Relaxed crystal structures

MnCo2CuInSi (P4/nmm), relaxed in r2SCAN:
{"group": "P4/nmm", "origin": 2, "cell": {"a": 2.892, "c": 19.406}, "sites": [["Mn", "2c", 0.25, 0.25, 0.2434], ["Co", "2c", 0.25, 0.25, 0.8314], ["Co", "2c", 0.25, 0.25, 0.9639], ["Cu", "2c", 0.25, 0.25, 0.6771], ["In", "2c", 0.25, 0.25, 0.4222], ["Si", "2c", 0.25, 0.25, 0.1026]]}

MnCo2CuInSi (P4mm), relaxed in r2SCAN:
{"group": "P4mm", "cell": {"a": 4.092, "c": 9.181}, "sites": [["Co", "2c", 0.5, 0, 0], ["Mn", "1a", 0, 0, 0.1416], ["Si", "1b", 0.5, 0.5, 0.1399], ["Co", "2c", 0.5, 0, 0.2949], ["Si", "1a", 0, 0, 0.428], ["Mn", "1b", 0.5, 0.5, 0.4401], ["Cu", "2c", 0.5, 0, 0.5953], ["In", "1b", 0.5, 0.5, 0.7971], ["In", "1a", 0, 0, 0.8146]]}

MnCo2CuInSi (R3m), relaxed in r2SCAN:
{"group": "R3m", "cell": {"a": 3.992, "c": 34.894}, "sites": [["Mn", "3a", 0, 0, 0], ["Co", "3a", 0, 0, 0.3562], ["Si", "3a", 0, 0, 0.7146], ["Co", "3a", 0, 0, 0.0691], ["Mn", "3a", 0, 0, 0.4261], ["Co", "3a", 0, 0, 0.7842], ["Si", "3a", 0, 0, 0.1359], ["Co", "3a", 0, 0, 0.4943], ["In", "3a", 0, 0, 0.8654], ["Cu", "3a", 0, 0, 0.5699], ["In", "3a", 0, 0, 0.276], ["Cu", "3a", 0, 0, 0.6448]]}

MnCo2CuInSi (Cm), relaxed in r2SCAN:
{"group": "Cm", "cell": {"a": 7.959, "b": 4.903, "c": 4.784, "beta": 121.27}, "sites": [["Mn", "2a", 0, 0, 0], ["Co", "4b", 0.1346, 0.25, 0.6546], ["Cu", "2a", 0.3844, 0, 0.1559], ["In", "2a", 0.7652, 0, 0.2788], ["Si", "2a", 0.3841, 0, 0.6608]]}

MnCo2CuInSi (P3m1), relaxed in r2SCAN:
{"group": "P3m1", "cell": {"a": 3.979, "c": 70.053}, "sites": [["Mn", "1a", 0, 0, 0], ["Co", "1b", "1/3", "2/3", 0.0112], ["Si", "1c", "2/3", "1/3", 0.0237], ["Co", "1a", 0, 0, 0.0345], ["Mn", "1b", "1/3", "2/3", 0.046], ["Co", "1c", "2/3", "1/3", 0.0575], ["Si", "1a", 0, 0, 0.069], ["Co", "1b", "1/3", "2/3", 0.0805], ["Mn", "1c", "2/3", "1/3", 0.0919], ["Co", "1a", 0, 0, 0.1033], ["Si", "1b", "1/3", "2/3", 0.1149], ["Co", "1c", "2/3", "1/3", 0.1264], ["Mn", "1a", 0, 0, 0.1378], ["Co", "1b", "1/3", "2/3", 0.1492], ["Si", "1c", "2/3", "1/3", 0.1607], ["Co", "1a", 0, 0, 0.1722], ["Mn", "1b", "1/3", "2/3", 0.1836], ["Co", "1c", "2/3", "1/3", 0.195], ["Si", "1a", 0, 0, 0.2065], ["Co", "1b", "1/3", "2/3", 0.2181], ["Mn", "1c", "2/3", "1/3", 0.2295], ["Co", "1a", 0, 0, 0.2409], ["Si", "1b", "1/3", "2/3", 0.2524], ["Co", "1c", "2/3", "1/3", 0.2639], ["Mn", "1a", 0, 0, 0.2753], ["Co", "1b", "1/3", "2/3", 0.2867], ["Si", "1c", "2/3", "1/3", 0.2982], ["Co", "1a", 0, 0, 0.3097], ["Mn", "1b", "1/3", "2/3", 0.3211], ["Co", "1c", "2/3", "1/3", 0.3325], ["Si", "1a", 0, 0, 0.3441], ["Co", "1b", "1/3", "2/3", 0.3555], ["Mn", "1c", "2/3", "1/3", 0.367], ["Co", "1a", 0, 0, 0.3784], ["Si", "1b", "1/3", "2/3", 0.3899], ["Co", "1c", "2/3", "1/3", 0.4014], ["Mn", "1a", 0, 0, 0.4128], ["Co", "1b", "1/3", "2/3", 0.4242], ["Si", "1c", "2/3", "1/3", 0.4357], ["Co", "1a", 0, 0, 0.4473], ["Mn", "1b", "1/3", "2/3", 0.4586], ["Co", "1c", "2/3", "1/3", 0.4701], ["Si", "1a", 0, 0, 0.4817], ["Co", "1b", "1/3", "2/3", 0.493], ["Mn", "1c", "2/3", "1/3", 0.5046], ["Co", "1a", 0, 0, 0.5169], ["Si", "1b", "1/3", "2/3", 0.5263], ["Co", "1c", "2/3", "1/3", 0.5383], ["In", "1a", 0, 0, 0.5571], ["Cu", "1c", "2/3", "1/3", 0.576], ["In", "1b", "1/3", "2/3", 0.5949], ["Cu", "1c", "2/3", "1/3", 0.6135], ["In", "1a", 0, 0, 0.6326], ["Cu", "1c", "2/3", "1/3", 0.6511], ["In", "1b", "1/3", "2/3", 0.67], ["Cu", "1c", "2/3", "1/3", 0.6888], ["In", "1a", 0, 0, 0.7076], ["Cu", "1c", "2/3", "1/3", 0.7265], ["In", "1b", "1/3", "2/3", 0.7452], ["Cu", "1c", "2/3", "1/3", 0.764], ["In", "1a", 0, 0, 0.7828], ["Cu", "1c", "2/3", "1/3", 0.8016], ["In", "1b", "1/3", "2/3", 0.8203], ["Cu", "1c", "2/3", "1/3", 0.8392], ["In", "1a", 0, 0, 0.858], ["Cu", "1c", "2/3", "1/3", 0.8768], ["In", "1b", "1/3", "2/3", 0.8955], ["Cu", "1c", "2/3", "1/3", 0.9144], ["In", "1a", 0, 0, 0.9332], ["Cu", "1c", "2/3", "1/3", 0.952], ["In", "1b", "1/3", "2/3", 0.9711], ["Cu", "1c", "2/3", "1/3", 0.9891]]}

MnCo2CuInSi (P4mm), relaxed in r2SCAN:
{"group": "P4mm", "cell": {"a": 3.947, "c": 62.681}, "sites": [["Co", "2c", 0.5, 0, 0], ["Mn", "1a", 0, 0, 0.0212], ["Si", "1b", 0.5, 0.5, 0.021], ["Co", "2c", 0.5, 0, 0.0436], ["Si", "1a", 0, 0, 0.0657], ["Mn", "1b", 0.5, 0.5, 0.0657], ["Co", "2c", 0.5, 0, 0.088], ["Mn", "1a", 0, 0, 0.1103], ["Si", "1b", 0.5, 0.5, 0.1102], ["Co", "2c", 0.5, 0, 0.1326], ["Si", "1a", 0, 0, 0.1548], ["Mn", "1b", 0.5, 0.5, 0.1548], ["Co", "2c", 0.5, 0, 0.1771], ["Mn", "1a", 0, 0, 0.1994], ["Si", "1b", 0.5, 0.5, 0.1994], ["Co", "2c", 0.5, 0, 0.2217], ["Si", "1a", 0, 0, 0.244], ["Mn", "1b", 0.5, 0.5, 0.244], ["Co", "2c", 0.5, 0, 0.2662], ["Mn", "1a", 0, 0, 0.2885], ["Si", "1b", 0.5, 0.5, 0.2885], ["Co", "2c", 0.5, 0, 0.3108], ["Si", "1a", 0, 0, 0.3331], ["Mn", "1b", 0.5, 0.5, 0.3331], ["Co", "2c", 0.5, 0, 0.3554], ["Mn", "1a", 0, 0, 0.3776], ["Si", "1b", 0.5, 0.5, 0.3776], ["Co", "2c", 0.5, 0, 0.3999], ["Si", "1a", 0, 0, 0.4222], ["Mn", "1b", 0.5, 0.5, 0.4222], ["Co", "2c", 0.5, 0, 0.4446], ["Mn", "1a", 0, 0, 0.4668], ["Si", "1b", 0.5, 0.5, 0.4667], ["Co", "2c", 0.5, 0, 0.4895], ["Si", "1a", 0, 0, 0.5107], ["Mn", "1b", 0.5, 0.5, 0.512], ["Cu", "2c", 0.5, 0, 0.536], ["Cu", "1a", 0, 0, 0.5601], ["Cu", "1b", 0.5, 0.5, 0.5601], ["Cu", "2c", 0.5, 0, 0.5836], ["Cu", "1a", 0, 0, 0.6073], ["Cu", "1b", 0.5, 0.5, 0.6069], ["Cu", "2c", 0.5, 0, 0.6309], ["Cu", "1a", 0, 0, 0.6548], ["In", "1b", 0.5, 0.5, 0.6627], ["In", "1a", 0, 0, 0.696], ["In", "1b", 0.5, 0.5, 0.7195], ["In", "1a", 0, 0, 0.7474], ["In", "1b", 0.5, 0.5, 0.7741], ["In", "1a", 0, 0, 0.8019], ["In", "1b", 0.5, 0.5, 0.8296], ["In", "1a", 0, 0, 0.8571], ["In", "1b", 0.5, 0.5, 0.8833], ["In", "1a", 0, 0, 0.9111], ["In", "1b", 0.5, 0.5, 0.9347], ["In", "1a", 0, 0, 0.9711], ["Cu", "1b", 0.5, 0.5, 0.9755]]}

MnCo2CuInSi (Pmmn), relaxed in r2SCAN:
{"group": "Pmmn", "origin": 2, "cell": {"a": 3.933, "b": 3.948, "c": 41.253}, "sites": [["Mn", "2a", 0.25, 0.25, 0.0339], ["Mn", "2a", 0.25, 0.25, 0.1695], ["Mn", "2a", 0.25, 0.25, 0.7622], ["Mn", "2a", 0.25, 0.25, 0.8983], ["Co", "2b", 0.25, 0.75, 0], ["Co", "2b", 0.25, 0.75, 0.0678], ["Co", "2b", 0.25, 0.75, 0.1357], ["Co", "2b", 0.25, 0.75, 0.2036], ["Co", "2b", 0.25, 0.75, 0.7272], ["Co", "2b", 0.25, 0.75, 0.7961], ["Co", "2b", 0.25, 0.75, 0.8644], ["Co", "2b", 0.25, 0.75, 0.9322], ["Cu", "2a", 0.25, 0.25, 0.3091], ["Cu", "2a", 0.25, 0.25, 0.6149], ["Cu", "2b", 0.25, 0.75, 0.2731], ["Cu", "2b", 0.25, 0.75, 0.5791], ["In", "2a", 0.25, 0.25, 0.3721], ["In", "2a", 0.25, 0.25, 0.6799], ["In", "2b", 0.25, 0.75, 0.4356], ["In", "2b", 0.25, 0.75, 0.5161], ["Si", "2a", 0.25, 0.25, 0.1017], ["Si", "2a", 0.25, 0.25, 0.2368], ["Si", "2a", 0.25, 0.25, 0.8305], ["Si", "2a", 0.25, 0.25, 0.9661]]}
